Relaxed structures from a DFT study of Al on Hf's site next to F on O's site in HfO2 (Pca21)

They can include metastable forms and reference structures, such as a clean host or a free molecule. Learned potentials proposed many of the starting structures, and made any amorphous part.

A periodic cell (AlFHf47O95, charge -2), relaxed in r2SCAN:
144
Lattice="-5.2462 -10.0603 5.0588 -5.2462 5.0301 -10.1176 5.2462 -5.0301 -10.1176" pbc="T T T"
Hf -0.161 -1.173 -17.709
O -1.385 -4.854 -16.471
O -1.295 0.253 -16.421
O -0.69 -2.171 -15.903
O -3.256 -2.995 -15.771
Hf -2.461 -6.185 -15.186
Hf 0.175 -3.877 -15.201
Hf -2.438 -1.168 -15.197
O -3.856 -5.235 -13.895
O -1.236 -4.818 -13.922
O -1.222 0.186 -13.897
O -1.929 -7.192 -13.376
O 0.68 -2.861 -13.377
O -4.548 -7.903 -13.34
O -4.548 -2.84 -13.335
O -1.949 -2.143 -13.286
Hf -0.18 -6.185 -12.66
Hf 2.435 -3.856 -12.653
Hf -2.805 1.138 -12.672
Hf -2.787 -8.888 -12.646
Hf -5.433 -6.208 -12.622
Hf -2.814 -3.847 -12.633
Hf -0.18 -1.183 -12.627
O -3.985 -10.28 -11.381
O -1.395 -9.853 -11.372
O -4.043 -5.212 -11.366
O 1.209 -5.22 -11.409
O -1.408 -4.831 -11.372
O 3.828 -4.813 -11.36
O -4.026 -0.213 -11.438
O -1.415 0.196 -11.359
O -0.693 -7.193 -10.866
O 1.914 -2.851 -10.856
O -3.339 -7.884 -10.85
O -5.96 -7.186 -10.784
O -3.307 -2.886 -10.778
O -0.694 -2.161 -10.804
O -5.932 -2.145 -10.829
O -3.308 2.146 -10.818
Hf -5.065 1.172 -10.15
Hf -2.438 -11.241 -10.119
Hf -5.06 -8.901 -10.12
Hf 0.176 -8.851 -10.074
Hf -2.441 -6.212 -10.104
Hf 2.785 -6.196 -10.106
Hf 0.181 -3.869 -10.101
Hf -5.085 -3.836 -10.098
Hf -2.431 -1.204 -10.082
O -3.838 -10.26 -8.854
O -1.201 -9.913 -8.851
O 1.4 -5.156 -8.919
O -3.834 -0.202 -8.877
O -6.45 0.188 -8.893
O -3.847 -5.28 -8.831
O 4.028 -4.851 -8.833
O -6.482 -4.846 -8.848
O -1.237 -4.826 -8.806
O -1.194 0.167 -8.822
O -1.877 -7.314 -8.414
O 0.758 -2.795 -8.352
O -1.937 -12.222 -8.282
O -4.559 -7.912 -8.278
O -7.194 -7.2 -8.277
O 3.342 -7.217 -8.315
O -4.547 -2.909 -8.254
O -7.172 -2.17 -8.309
O -4.533 2.155 -8.304
O 0.686 -7.895 -8.242
O -1.901 -2.181 -8.209
Hf -0.171 -11.239 -7.576
Hf -2.791 -8.903 -7.596
Hf 2.438 -8.866 -7.572
Hf -5.434 -6.212 -7.592
Hf -8.045 -3.858 -7.587
Hf -5.408 -1.188 -7.619
Hf -2.784 1.158 -7.593
Hf -2.751 -3.98 -7.525
Hf 2.395 -3.922 -7.517
Hf -0.163 -1.213 -7.515
Hf -0.242 -6.162 -7.437
O 1.578 -5.605 -6.533
F -0.374 -4.219 -6.412
O -4.039 -10.27 -6.307
O 1.212 -10.283 -6.316
O -1.408 -9.856 -6.303
O -9.29 -5.217 -6.311
O -4.114 -5.217 -6.289
O -6.685 -4.843 -6.316
O -4.013 -0.225 -6.345
O -1.403 0.216 -6.308
O -3.324 -7.913 -5.792
O -8.567 -2.863 -5.758
O -5.932 -2.158 -5.777
O -3.316 2.146 -5.768
O -0.702 -12.219 -5.741
O -5.943 -7.2 -5.75
O -0.669 -7.128 -5.665
O -3.227 -2.95 -5.698
O 1.843 -2.948 -5.683
O -0.612 -2.018 -5.513
Hf -7.701 -6.219 -5.056
Hf -2.53 -6.19 -5.129
Hf 0.158 -13.916 -5.037
Hf -2.465 -11.249 -5.016
Hf -5.076 -8.904 -5.042
Hf 0.183 -8.887 -5.036
Hf -5.094 -3.845 -5.048
Hf -2.43 -1.189 -5.038
Al 0.201 -3.562 -4.803
O -1.225 -4.683 -3.974
O 1.343 -5.127 -3.923
O -3.819 -10.219 -3.775
O -1.21 -9.855 -3.768
O -9.082 -5.226 -3.79
O -3.868 -5.211 -3.782
O -6.47 -4.834 -3.789
O -3.863 -0.184 -3.813
O -1.24 0.245 -3.772
O -1.916 -12.24 -3.199
O -4.54 -7.878 -3.234
O -7.162 -7.198 -3.228
O -1.919 -7.136 -3.206
O -4.557 -2.847 -3.245
O 0.673 -2.848 -3.16
O -1.977 -2.084 -3.143
Hf -0.187 -6.113 -2.667
Hf -2.791 -3.843 -2.574
Hf -2.771 -8.85 -2.516
Hf -5.401 -6.183 -2.519
Hf -0.191 -1.139 -2.517
O -4.003 -10.242 -1.257
O -4.018 -5.205 -1.255
O -1.385 -4.814 -1.342
O -1.417 -9.868 -1.247
O -3.326 -7.882 -0.693
O -5.936 -7.193 -0.701
O -3.316 -2.867 -0.69
O -0.683 -2.143 -0.684
Hf -2.477 -11.271 0.001
Hf -5.078 -8.899 0.003
Hf -2.431 -6.181 -0.029
O -3.85 -10.254 1.273
O -3.821 -5.223 1.275
O -4.557 -7.901 1.835
